Relaxed crystal structures

NbRuOsGa (F-43m), relaxed in r2SCAN:
{"group": "F-43m", "cell": {"a": 6.182}, "sites": [["Os", "4a", 0, 0, 0], ["Nb", "4c", 0.25, 0.25, 0.25], ["Ru", "4b", 0.5, 0.5, 0.5], ["Ga", "4d", 0.75, 0.75, 0.75]]}

NbReIrGa (F-43m), relaxed in r2SCAN:
{"group": "F-43m", "cell": {"a": 6.236}, "sites": [["Re", "4a", 0, 0, 0], ["Nb", "4c", 0.25, 0.25, 0.25], ["Ir", "4b", 0.5, 0.5, 0.5], ["Ga", "4d", 0.75, 0.75, 0.75]]}

WTcRuGa (F-43m), relaxed in r2SCAN:
{"group": "F-43m", "cell": {"a": 6.122}, "sites": [["Tc", "4a", 0, 0, 0], ["W", "4c", 0.25, 0.25, 0.25], ["Ru", "4b", 0.5, 0.5, 0.5], ["Ga", "4d", 0.75, 0.75, 0.75]]}

Li2InGa (F-43m), relaxed in PBE:
{"group": "F-43m", "cell": {"a": 6.595}, "sites": [["Li", "4a", 0, 0, 0], ["Li", "4c", 0.25, 0.25, 0.25], ["In", "4b", 0.5, 0.5, 0.5], ["Ga", "4d", 0.75, 0.75, 0.75]]}

ScMgPtGa (F-43m), relaxed in PBE:
{"group": "F-43m", "cell": {"a": 6.467}, "sites": [["Mg", "4a", 0, 0, 0], ["Sc", "4c", 0.25, 0.25, 0.25], ["Pt", "4b", 0.5, 0.5, 0.5], ["Ga", "4d", 0.75, 0.75, 0.75]]}

LiMgRuGa (F-43m), relaxed in PBE:
{"group": "F-43m", "cell": {"a": 6.176}, "sites": [["Li", "4a", 0, 0, 0], ["Mg", "4c", 0.25, 0.25, 0.25], ["Ru", "4b", 0.5, 0.5, 0.5], ["Ga", "4d", 0.75, 0.75, 0.75]]}

LiMgZnGa (F-43m), relaxed in PBE:
{"group": "F-43m", "cell": {"a": 6.427}, "sites": [["Mg", "4a", 0, 0, 0], ["Li", "4c", 0.25, 0.25, 0.25], ["Zn", "4b", 0.5, 0.5, 0.5], ["Ga", "4d", 0.75, 0.75, 0.75]]}

NbTcRhGa (F-43m), relaxed in r2SCAN:
{"group": "F-43m", "cell": {"a": 6.194}, "sites": [["Tc", "4a", 0, 0, 0], ["Nb", "4c", 0.25, 0.25, 0.25], ["Rh", "4b", 0.5, 0.5, 0.5], ["Ga", "4d", 0.75, 0.75, 0.75]]}

Li2MgGa (F-43m), relaxed in PBE:
{"group": "F-43m", "cell": {"a": 6.533}, "sites": [["Li", "4a", 0, 0, 0], ["Li", "4c", 0.25, 0.25, 0.25], ["Mg", "4b", 0.5, 0.5, 0.5], ["Ga", "4d", 0.75, 0.75, 0.75]]}
